Relaxed structures from a DFT study of the reaction Ni(CO)4* → Ni(CO)3* + CO* on Al/Ni-terminated NiAl(110) precovered with 2.1 C2H5 per nm²

They can include metastable forms and reference structures, such as a clean host or a free molecule. Learned potentials proposed many of the starting structures, and made any amorphous part.

A slab (Al32C4H10Ni32), relaxed in rev-vdW-DF2 with the first 32 atoms held:
78
Lattice="9.9787 0 0 -3.3262 9.408 0 0 0 25" pbc="T T F"
Ni 0 0 6
Al 2.495 0 6
Ni 4.989 0 6
Al 7.484 0 6
Al -0.832 2.352 6
Ni 1.663 2.352 6
Al 4.158 2.352 6
Ni 6.652 2.352 6
Ni -1.663 4.704 6
Al 0.832 4.704 6
Ni 3.326 4.704 6
Al 5.821 4.704 6
Al -2.495 7.056 6
Ni 0 7.056 6
Al 2.495 7.056 6
Ni 4.989 7.056 6
Al 0.832 1.176 8.037
Ni 3.326 1.176 8.037
Al 5.821 1.176 8.037
Ni 8.316 1.176 8.037
Ni 0 3.528 8.037
Al 2.495 3.528 8.037
Ni 4.989 3.528 8.037
Al 7.484 3.528 8.037
Al -0.832 5.88 8.037
Ni 1.663 5.88 8.037
Al 4.158 5.88 8.037
Ni 6.653 5.88 8.037
Ni -1.663 8.232 8.037
Al 0.832 8.232 8.037
Ni 3.326 8.232 8.037
Al 5.821 8.232 8.037
Al 7.484 0 10.044
Ni 1.686 2.346 10.023
Al -0.823 2.364 10.029
Al 0.832 4.704 10.034
Ni 3.339 4.684 10.023
Ni 8.303 4.723 10.023
Al 2.486 7.044 10.029
Ni -0.023 7.061 10.023
Al 2.495 0 10.102
Ni 4.992 0.008 10.059
Al 4.169 2.344 10.07
Ni 6.646 2.347 10.059
Al 5.821 4.704 10.102
Ni 4.996 7.061 10.059
Al 7.473 7.064 10.07
Ni 6.65 9.4 10.059
Ni 8.332 1.199 11.948
Ni 3.31 8.209 11.948
Ni -0.008 3.517 11.966
Ni 1.671 5.891 11.966
Al 0.836 1.208 12.12
Ni 3.324 1.187 12.058
Ni 4.978 3.526 12.057
Al 7.513 3.542 12.12
Al 2.437 3.568 12.082
Al -0.774 5.839 12.082
Al 4.129 5.865 12.12
Ni 6.664 5.882 12.057
Ni -1.661 8.22 12.058
Al 0.827 8.2 12.12
Al 5.869 1.142 12.164
Al 5.773 8.266 12.164
C 4.785 1.907 13.832
C 6.856 7.5 13.832
H 3.728 1.577 14.004
H 4.744 3.013 14.005
H 6.896 6.394 14.004
H -2.066 7.829 14.005
H 5.673 0.194 14.904
H 6.695 1.64 14.905
H 4.945 7.767 14.903
H 5.969 9.212 14.906
C 5.65 1.294 14.961
C 5.989 8.112 14.961
H 5.248 1.577 15.948
H 6.39 7.826 15.948
